Relaxed surfaces of Fe6CoRhPt (P-3m1)

Miller indices refer to the conventional cell with roughly a = 4.2 Å, c = 15.3 Å. A slab's termination, or an adsorbate's site, needn't be the most stable one. Unless it was free, the lattice is the bulk crystal's, which may come from another functional.

A (0001) slab (4 Co, 24 Fe, 4 Pt and 4 Rh atoms, net moment 85.9 μB), relaxed in r2SCAN:
36
Lattice="4.1458 0 0 0 7.1807 0 0 0 29.635" pbc="T T F"
Fe 0 0.007 7.523
Fe 0 2.468 8.122
Fe 2.073 5.878 8.102
Pt 2.073 1.17 8.8
Pt 0 4.81 8.941
Fe 2.073 3.557 9.693
Fe 0 0.017 9.85
Fe 0 2.406 10.59
Fe 2.073 5.976 10.625
Fe 2.073 1.197 11.446
Fe 0 4.786 11.495
Rh 0 0.007 12.345
Rh 2.073 3.584 12.298
Fe 0 2.394 13.206
Fe 2.073 5.983 13.206
Co 2.073 1.198 13.992
Co 0 4.785 13.993
Fe 0 0.001 14.833
Fe 2.073 3.589 14.802
Co 0 2.392 15.643
Co 2.073 5.986 15.642
Fe 2.073 1.197 16.429
Fe 0 4.788 16.429
Rh 0 0.006 17.337
Rh 2.073 3.583 17.29
Fe 2.073 5.985 18.14
Fe 0 2.393 18.189
Fe 2.073 1.184 19.045
Fe 0 4.795 19.01
Fe 2.073 3.573 19.785
Fe 0 0.033 19.942
Pt 2.073 5.961 20.694
Pt 0 2.421 20.835
Fe 2.073 1.122 21.513
Fe 0 4.893 21.533
Fe 2.073 3.583 22.112

A (0001) slab (2 Co, 12 Fe, 2 Pt and 2 Rh atoms, net moment 42.7 μB), relaxed in r2SCAN with the first 8 atoms held:
18
Lattice="4.1458 0 0 -2.0729 3.5903 0 0 0 28.7857" pbc="T T F"
Fe 2.073 1.197 11.478
Rh 0 0 12.318
Fe 0 2.394 13.196
Co 2.073 1.197 13.989
Fe 0 0 14.818
Co 0 2.394 15.646
Fe 2.073 1.197 16.439
Rh 0 0 17.317
Fe 0 0 7.481
Fe 0 2.394 8.196
Pt 2.073 1.197 8.787
Fe 0 0 9.821
Fe 0 2.394 10.641
Fe 0 2.394 18.132
Fe 2.073 1.197 19.032
Fe 0 0 19.923
Pt 0 2.394 20.667
Fe 2.073 1.197 21.462

A (11-20) slab (10 Co, 60 Fe, 10 Pt and 10 Rh atoms, net moment 212.7 μB), relaxed in r2SCAN:
90
Lattice="7.1807 0 0 0 15.295 0 0 0 22.6315" pbc="T T F"
Fe 5.984 0.849 7.085
Fe 3.619 2.577 7.096
Fe 3.562 12.718 7.096
Fe 1.197 14.446 7.085
Fe 3.59 0 7.228
Pt 1.207 1.73 7.183
Fe 6.025 3.417 7.214
Fe 1.221 4.312 7.158
Fe 6.022 6.027 7.211
Fe 1.158 9.268 7.211
Fe 5.959 10.983 7.158
Fe 1.156 11.878 7.214
Pt 5.974 13.565 7.183
Rh 3.626 5.133 7.262
Fe 3.59 7.648 7.257
Rh 3.555 10.162 7.262
Co 1.212 6.822 7.369
Co 5.969 8.473 7.369
Fe 0 0 9.212
Fe 2.393 0.852 9.22
Pt 4.802 1.721 9.212
Fe 0.02 2.59 9.227
Fe 2.415 3.427 9.231
Fe 4.8 4.294 9.244
Fe 2.381 11.001 9.244
Fe 4.766 11.868 9.231
Fe 7.16 12.705 9.227
Pt 2.379 13.574 9.212
Fe 4.787 14.443 9.22
Rh 0.012 5.125 9.259
Fe 2.408 6.015 9.257
Co 4.797 6.818 9.281
Fe 0 7.648 9.276
Co 2.383 8.477 9.281
Fe 4.772 9.28 9.257
Rh 7.168 10.17 9.259
Fe 3.59 0 11.316
Fe 5.988 0.85 11.316
Pt 1.211 1.716 11.316
Fe 3.613 2.592 11.316
Fe 6.004 3.418 11.316
Fe 1.226 4.284 11.316
Rh 3.61 5.132 11.316
Fe 5.998 6.016 11.316
Co 1.209 6.813 11.316
Fe 3.59 7.648 11.316
Co 5.972 8.482 11.316
Fe 1.183 9.279 11.316
Rh 3.57 10.163 11.316
Fe 5.954 11.011 11.316
Fe 1.177 11.877 11.316
Fe 3.568 12.703 11.316
Pt 5.969 13.579 11.316
Fe 1.193 14.445 11.316
Fe 0 0 13.419
Fe 2.393 0.852 13.411
Pt 4.802 1.721 13.419
Fe 0.02 2.59 13.405
Fe 2.415 3.427 13.4
Fe 4.8 4.294 13.388
Rh 0.012 5.125 13.372
Fe 2.408 6.015 13.375
Co 4.797 6.818 13.35
Fe 0 7.648 13.356
Co 2.383 8.477 13.35
Fe 4.772 9.28 13.375
Rh 7.168 10.17 13.372
Fe 2.381 11.001 13.388
Fe 4.766 11.868 13.4
Fe 7.16 12.705 13.405
Pt 2.379 13.574 13.419
Fe 4.787 14.443 13.411
Co 1.212 6.822 15.263
Co 5.969 8.473 15.263
Fe 3.59 0 15.403
Pt 1.207 1.73 15.449
Fe 6.025 3.417 15.418
Rh 3.626 5.133 15.37
Fe 6.022 6.027 15.42
Fe 3.59 7.648 15.375
Fe 1.158 9.268 15.42
Rh 3.555 10.162 15.37
Fe 1.156 11.878 15.418
Pt 5.974 13.565 15.449
Fe 5.984 0.849 15.547
Fe 3.619 2.577 15.536
Fe 1.221 4.312 15.473
Fe 5.959 10.983 15.473
Fe 3.562 12.718 15.536
Fe 1.197 14.446 15.547

A (01-16) slab (10 Co, 60 Fe, 10 Pt and 10 Rh atoms, net moment 212.1 μB), relaxed in r2SCAN:
90
Lattice="4.1458 0 0 0 26.4196 0 0 0 22.782" pbc="T T F"
Fe 2.073 19.046 7.112
Fe 2.073 21.99 7.125
Fe 2.073 1.532 7.21
Fe 2.073 13.185 7.249
Fe 2.073 16.069 7.182
Pt 0 17.557 7.237
Pt 0 23.483 7.227
Fe 2.073 24.972 7.158
Fe 0 0.013 7.308
Rh 0 3.034 7.304
Fe 2.073 4.543 7.266
Fe 2.073 7.452 7.341
Fe 0 14.636 7.309
Fe 0 20.52 7.265
Co 0 5.981 7.443
Fe 2.073 10.194 7.356
Rh 0 11.708 7.358
Co 0 8.841 7.483
Pt 2.073 20.507 9.248
Pt 2.073 0.03 9.292
Fe 0 1.543 9.281
Fe 2.073 2.997 9.325
Fe 0 4.484 9.317
Rh 2.073 14.623 9.31
Fe 0 16.083 9.295
Fe 2.073 17.557 9.262
Fe 0 19.015 9.276
Fe 0 22.002 9.257
Fe 2.073 23.478 9.265
Fe 0 24.951 9.285
Rh 2.073 5.951 9.368
Fe 0 7.422 9.354
Co 2.073 8.855 9.396
Fe 0 10.295 9.369
Co 2.073 11.73 9.361
Fe 0 13.137 9.375
Rh 0 17.552 11.343
Fe 2.073 19.015 11.342
Fe 0 20.501 11.336
Fe 0 0 11.391
Fe 2.073 1.479 11.407
Pt 0 2.971 11.41
Fe 2.073 4.46 11.415
Fe 0 5.918 11.446
Fe 2.073 7.405 11.44
Rh 0 8.868 11.439
Fe 2.073 10.339 11.388
Co 0 11.769 11.41
Fe 2.073 13.21 11.391
Co 0 14.65 11.372
Fe 2.073 16.081 11.394
Fe 2.073 21.96 11.367
Pt 0 23.448 11.372
Fe 2.073 24.941 11.375
Fe 0 13.283 13.407
Co 2.073 14.69 13.421
Fe 0 16.125 13.413
Co 2.073 17.565 13.386
Fe 0 18.998 13.428
Rh 2.073 20.468 13.414
Fe 0 1.468 13.497
Fe 2.073 2.942 13.517
Fe 0 4.417 13.525
Pt 2.073 5.913 13.534
Fe 0 7.405 13.506
Fe 2.073 8.863 13.52
Fe 0 10.337 13.487
Rh 2.073 11.797 13.472
Fe 0 21.935 13.465
Fe 2.073 23.422 13.457
Fe 0 24.877 13.501
Pt 2.073 26.39 13.49
Co 0 17.579 15.299
Co 0 20.439 15.339
Rh 0 14.712 15.424
Fe 2.073 16.226 15.426
Fe 2.073 18.967 15.441
Fe 0 5.899 15.517
Pt 0 8.862 15.545
Fe 0 11.784 15.473
Fe 2.073 13.234 15.533
Fe 2.073 21.877 15.516
Rh 0 23.385 15.478
Fe 0 26.406 15.474
Fe 2.073 1.447 15.624
Pt 0 2.936 15.555
Fe 2.073 10.351 15.6
Fe 2.073 24.888 15.572
Fe 2.073 4.43 15.657
Fe 2.073 7.373 15.67

A (10-10) slab (6 Co, 36 Fe, 6 Pt and 6 Rh atoms, net moment 129 μB), relaxed in r2SCAN:
54
Lattice="4.1458 0 0 0 15.295 0 0 0 23.9142" pbc="T T F"
Fe 0 14.299 7.151
Pt 0 1.568 7.268
Fe 0 4.202 7.282
Fe 0 9.123 7.306
Fe 0 11.766 7.297
Co 0 6.753 7.469
Fe 2.073 2.607 8.235
Rh 2.073 10.183 8.327
Fe 2.073 12.753 8.252
Fe 2.073 15.273 8.307
Rh 2.073 5.12 8.358
Fe 2.073 7.658 8.363
Pt 0 13.56 9.548
Fe 0 0.819 9.579
Fe 0 3.428 9.567
Fe 0 6.018 9.624
Co 0 8.478 9.6
Fe 0 10.998 9.552
Pt 2.073 1.738 10.733
Fe 2.073 9.287 10.734
Fe 2.073 11.877 10.744
Fe 2.073 4.308 10.757
Co 2.073 6.824 10.789
Fe 2.073 14.437 10.756
Rh 0 10.16 11.934
Fe 0 12.689 11.948
Fe 0 0 11.957
Fe 0 2.606 11.966
Rh 0 5.135 11.98
Fe 0 7.648 11.957
Co 2.073 8.471 13.125
Fe 2.073 0.858 13.158
Fe 2.073 3.418 13.17
Fe 2.073 6.008 13.18
Fe 2.073 10.987 13.157
Pt 2.073 13.557 13.181
Co 0 6.817 14.314
Fe 0 9.277 14.29
Fe 0 11.867 14.347
Fe 0 14.476 14.336
Pt 0 1.735 14.366
Fe 0 4.297 14.362
Fe 2.073 0.022 15.608
Rh 2.073 5.112 15.587
Fe 2.073 7.637 15.551
Rh 2.073 10.175 15.556
Fe 2.073 2.542 15.662
Fe 2.073 12.688 15.679
Co 0 8.542 16.446
Fe 0 3.529 16.618
Fe 0 6.172 16.609
Fe 0 11.093 16.633
Pt 0 13.727 16.646
Fe 0 0.996 16.763

A (11-21) slab (10 Co, 60 Fe, 10 Pt and 10 Rh atoms, net moment 213.5 μB), relaxed in r2SCAN with the first 34 atoms held:
90
Lattice="7.1807 0 0 3.5903 15.4348 0 0 0 24.4925" pbc="T T F"
Fe 8.377 14.036 10.355
Fe 3.59 14.878 10.469
Fe 2.394 0.285 10.583
Pt 4.787 1.156 10.701
Fe 7.181 2.029 10.819
Fe 2.394 2.852 10.931
Fe 4.787 3.712 11.047
Rh 7.181 4.545 11.16
Fe 2.394 5.415 11.278
Co 4.787 6.201 11.385
Fe 7.181 7.021 11.496
Co 2.394 7.842 11.607
Fe 4.787 8.628 11.714
Rh 7.181 9.498 11.832
Fe 9.574 10.331 11.944
Fe 4.787 11.191 12.061
Fe 7.181 12.014 12.172
Pt 9.574 12.887 12.291
Fe 4.787 13.758 12.409
Fe 7.181 14.6 12.523
Fe 5.984 0.006 12.637
Pt 1.197 0.878 12.755
Fe 3.59 1.751 12.873
Fe 5.984 2.573 12.985
Fe 1.197 3.434 13.102
Rh 3.59 4.266 13.214
Fe 5.984 5.137 13.332
Co 8.377 5.923 13.439
Fe 3.59 6.743 13.55
Co 5.984 7.564 13.661
Fe 8.377 8.349 13.768
Rh 3.59 9.22 13.886
Fe 5.984 10.052 13.998
Fe 8.377 10.913 14.115
Fe 2.335 6.05 7.363
Co 4.749 6.84 7.545
Fe 7.142 7.512 7.56
Co 2.356 8.371 7.715
Fe 4.737 9.197 7.659
Rh 7.161 10.039 7.824
Fe 9.555 10.893 7.829
Fe 4.751 11.777 8.006
Fe 7.162 12.597 7.994
Pt 9.556 13.443 8.213
Fe 4.776 14.323 8.234
Fe 5.957 0.567 8.466
Fe 7.164 15.142 8.499
Pt 1.175 1.419 8.688
Fe 3.588 2.282 8.709
Fe 5.979 3.094 8.923
Fe 1.185 3.973 8.951
Rh 3.598 4.789 9.095
Fe 6.027 5.646 9.173
Co 8.368 6.462 9.385
Fe 3.594 7.296 9.502
Co 5.974 8.107 9.606
Fe 8.37 8.92 9.691
Rh 3.587 9.801 9.8
Fe 5.984 10.61 9.893
Fe 8.365 11.477 10
Fe 3.582 12.312 10.108
Pt 5.978 13.167 10.214
Fe 3.585 11.738 14.239
Pt 5.979 12.599 14.37
Fe 8.387 13.469 14.481
Fe 3.595 14.313 14.606
Fe 5.986 15.153 14.697
Pt 4.805 0.588 14.809
Fe 7.208 1.453 14.946
Fe 2.439 2.295 15.034
Fe 4.833 3.168 15.116
Rh 7.209 3.986 15.282
Fe 2.392 4.896 15.438
Co 4.789 5.657 15.382
Fe 7.175 6.475 15.555
Co 2.384 7.321 15.552
Fe 4.761 8.075 15.81
Rh 7.162 8.976 15.857
Fe 2.388 9.767 16.073
Fe 4.769 10.655 16.129
Fe 7.172 11.475 16.353
Pt 9.579 12.32 16.378
Fe 4.798 13.173 16.604
Fe 7.194 14.052 16.552
Pt 1.234 0.295 16.841
Fe 9.592 14.858 16.831
Fe 3.656 1.132 16.997
Fe 6.043 1.959 16.963
Fe 1.38 2.844 17.087
Rh 3.751 3.68 17.187

A (01-11) slab (6 Co, 36 Fe, 6 Pt and 6 Rh atoms, net moment 129.6 μB), relaxed in r2SCAN with the first 21 atoms held:
54
Lattice="4.1458 0 0 -2.0729 15.7108 0 0 0 25.5842" pbc="T T F"
Fe 0 6.961 10.832
Fe 2.073 0.82 11.044
Fe 2.073 10.391 11.257
Fe 0 4.442 11.424
Fe 0 13.991 11.641
Co 2.073 8.007 11.816
Fe 0 1.921 12.015
Rh 0 11.519 12.221
Fe 2.073 5.562 12.39
Pt 2.073 15.122 12.605
Fe 0 9.086 12.792
Pt 2.073 3.051 12.98
Fe 2.073 12.611 13.194
Rh 0 6.653 13.363
Fe 2.073 0.541 13.569
Co 2.073 10.166 13.768
Fe 0 4.182 13.943
Fe 0 13.73 14.161
Fe 2.073 7.781 14.328
Fe 0 1.641 14.54
Fe 0 11.211 14.752
Fe 0 12.008 7.43
Fe 0 0.01 7.796
Fe 0 9.456 7.918
Fe 2.073 13.124 8.265
Fe 2.073 1.209 8.597
Co 0 7.192 8.589
Rh 2.073 10.679 8.698
Pt 0 14.385 8.866
Fe 0 4.69 8.998
Fe 2.073 8.26 9.282
Pt 0 2.221 9.506
Fe 0 11.81 9.734
Rh 2.073 5.815 9.848
Fe 2.073 15.381 10.093
Co 0 9.353 10.309
Fe 2.073 3.382 10.361
Fe 2.073 12.915 10.665
Fe 2.073 5.248 14.932
Fe 2.073 14.787 15.241
Co 0 8.82 15.277
Fe 2.073 2.755 15.601
Rh 2.073 12.348 15.737
Fe 0 6.393 15.842
Pt 2.073 0.264 16.05
Fe 2.073 9.895 16.315
Pt 0 3.871 16.488
Fe 0 13.486 16.577
Fe 0 1.388 16.943
Rh 2.073 7.457 16.895
Co 0 10.977 16.997
Fe 2.073 4.95 17.387
Fe 0 8.716 17.67
Fe 0 6.141 18.14

A (01-12) slab (8 Co, 48 Fe, 8 Pt and 8 Rh atoms, net moment 171.3 μB), relaxed in r2SCAN with the first 28 atoms held:
72
Lattice="4.1458 0 0 0 16.8967 0 0 0 27.0041" pbc="T T F"
Fe 0 2.803 11.142
Co 2.073 11.232 11.151
Rh 0 7.712 11.482
Fe 2.073 16.06 11.529
Pt 2.073 4.108 11.852
Fe 0 12.459 11.898
Pt 0 0.469 12.238
Fe 2.073 9.015 12.192
Fe 0 5.414 12.561
Rh 2.073 13.762 12.608
Fe 2.073 1.774 12.948
Co 0 10.242 12.939
Fe 2.073 6.674 13.292
Fe 0 15.031 13.334
Fe 0 3.052 13.67
Fe 2.073 11.5 13.67
Fe 0 7.968 14.006
Fe 2.073 16.326 14.048
Fe 2.073 4.329 14.392
Co 0 12.758 14.401
Rh 2.073 9.238 14.732
Fe 0 0.689 14.779
Pt 0 5.634 15.102
Fe 2.073 13.985 15.148
Fe 0 10.541 15.442
Pt 2.073 1.995 15.488
Fe 2.073 6.94 15.811
Rh 0 15.288 15.858
Fe 0 0.053 7.408
Fe 2.073 8.628 7.417
Fe 0 5.006 7.674
Fe 2.073 13.25 7.782
Fe 2.073 1.399 7.94
Co 0 9.757 8.116
Rh 2.073 6.251 8.344
Fe 0 14.518 8.406
Pt 0 2.61 8.602
Fe 2.073 10.919 8.708
Pt 2.073 15.863 8.74
Fe 0 7.541 8.844
Fe 2.073 3.905 9.195
Rh 0 12.229 9.317
Fe 0 0.223 9.719
Co 2.073 8.729 9.765
Fe 0 5.139 10.051
Fe 2.073 13.529 10.103
Fe 2.073 1.532 10.4
Fe 0 9.984 10.458
Fe 2.073 6.45 10.781
Fe 0 14.814 10.808
Fe 0 3.301 16.195
Co 2.073 11.761 16.156
Fe 0 8.181 16.549
Fe 2.073 16.552 16.571
Fe 0 13.006 16.895
Fe 2.073 4.58 16.951
Fe 2.073 9.496 17.218
Fe 0 0.963 17.291
Co 2.073 14.284 17.621
Fe 0 5.867 17.75
Rh 0 10.73 18.053
Fe 2.073 2.182 18.164
Pt 2.073 7.157 18.369
Fe 0 15.487 18.369
Fe 2.073 12.099 18.555
Pt 0 3.506 18.704
Fe 0 8.391 19.04
Rh 2.073 16.756 18.998
Co 0 13.217 19.193
Fe 2.073 4.812 19.335
Fe 2.073 9.732 19.528
Fe 0 1.11 19.68

A (10-11) slab (6 Co, 36 Fe, 6 Pt and 6 Rh atoms, net moment 130.3 μB), relaxed in r2SCAN with the first 20 atoms held:
54
Lattice="4.1458 0 0 2.0729 15.7108 0 0 0 24.6225" pbc="T T F"
Fe 4.146 10.995 10.462
Fe 2.073 6.625 10.665
Fe 4.146 2.254 10.869
Fe 4.146 13.516 11.054
Rh 2.073 9.058 11.236
Fe 4.146 4.773 11.46
Pt 2.073 0.316 11.643
Fe 2.073 11.529 11.817
Co 4.146 7.157 12.02
Fe 2.073 2.827 12.232
Fe 2.073 14.07 12.413
Fe 4.146 9.602 12.594
Co 2.073 5.272 12.806
Fe 4.146 0.9 13.009
Pt 4.146 12.113 13.183
Fe 2.073 7.656 13.366
Rh 4.146 3.371 13.589
Fe 4.146 14.623 13.772
Fe 2.073 10.174 13.957
Fe 4.146 5.804 14.161
Fe 4.146 7.227 7.392
Fe 2.073 2.837 7.481
Fe 2.073 14.488 7.64
Rh 4.146 9.784 7.872
Fe 2.073 5.526 7.985
Pt 4.146 1.23 8.137
Fe 4.146 12.311 8.301
Fe 4.146 3.757 8.642
Co 2.073 7.862 8.573
Fe 4.146 14.874 8.908
Fe 2.073 10.409 9.023
Co 4.146 6.063 9.377
Fe 2.073 1.691 9.526
Pt 2.073 12.915 9.609
Fe 4.146 8.474 9.887
Rh 2.073 4.176 10.094
Fe 2.073 15.452 10.246
Fe 2.073 1.417 14.385
Fe 2.073 12.694 14.583
Rh 4.145 8.261 14.717
Fe 2.073 3.984 14.959
Pt 2.073 15.227 15.221
Fe 4.146 10.753 15.3
Co 2.073 6.359 15.492
Fe 4.146 2.029 15.78
Fe 4.146 13.277 15.927
Fe 2.073 8.702 16.146
Co 4.145 4.478 16.173
Fe 2.073 0.163 16.511
Pt 2.073 11.216 16.688
Fe 4.146 6.974 16.774
Rh 2.073 2.665 16.992
Fe 2.073 13.665 17.192
Fe 4.146 9.587 17.323

A (01-13) slab (8 Co, 48 Fe, 8 Pt and 8 Rh atoms, net moment 170.8 μB), relaxed in r2SCAN with the first 36 atoms held:
72
Lattice="4.1458 0 0 -2.0729 18.707 0 0 0 28.4597" pbc="T T F"
Fe 0 4.9 11.516
Fe 0 17.324 11.55
Fe 2.073 11.023 11.595
Fe 0 0 12.039
Rh 2.073 6.276 12.01
Rh 0 12.431 12.068
Fe 2.073 1.383 12.529
Fe 0 7.684 12.483
Fe 2.073 13.807 12.563
Pt 0 2.792 13.001
Co 2.073 9.021 13.005
Fe 0 15.206 13.041
Fe 2.073 4.201 13.472
Fe 0 10.387 13.507
Fe 2.073 16.573 13.542
Fe 0 5.568 13.973
Co 2.073 11.753 14.009
Pt 0 17.983 14.013
Fe 0 0.684 14.485
Fe 2.073 6.968 14.451
Fe 0 13.091 14.53
Rh 0 8.344 14.946
Fe 2.073 2.067 14.975
Rh 2.073 14.498 15.003
Fe 2.073 9.751 15.419
Fe 0 3.451 15.464
Fe 0 15.874 15.498
Pt 2.073 4.859 15.936
Co 0 11.088 15.941
Fe 2.073 17.273 15.976
Fe 0 6.268 16.408
Fe 2.073 12.454 16.442
Fe 0 18.641 16.477
Pt 0 1.343 16.949
Fe 2.073 7.636 16.908
Co 0 13.82 16.944
Fe 0 11.197 7.414
Fe 2.073 12.628 7.736
Pt 0 13.953 8.221
Fe 2.072 15.374 8.554
Fe 0 8.96 8.829
Rh 2.073 10.421 9.08
Fe -0.001 16.656 9.205
Fe 2.072 18.047 9.535
Fe 0 11.804 9.647
Pt 2.072 0.694 10.107
Fe 2.073 13.18 10.124
Co 0 7.098 10.276
Fe -0.001 2.119 10.511
Fe 2.073 8.34 10.541
Fe 0 14.518 10.639
Fe 2.072 3.454 11.101
Co 0 9.721 11.092
Pt 2.073 15.926 11.066
Fe 0 9.013 17.382
Fe 2.073 15.12 17.446
Fe 2.073 2.75 17.466
Fe 0.001 4.148 17.809
Rh 2.073 10.378 17.873
Rh 0.001 16.563 17.937
Fe 0 11.795 18.314
Fe 2.073 17.93 18.319
Fe 2.074 5.489 18.442
Pt 0.001 6.918 18.817
Co 2.073 13.083 18.826
Fe 2.074 8.274 19.374
Fe 0 14.475 19.378
Fe 0.001 9.643 19.742
Co 2.073 15.686 19.655
Fe 2.074 10.95 20.304
Rh 0.001 12.385 20.668
Fe 2.074 13.744 21.109
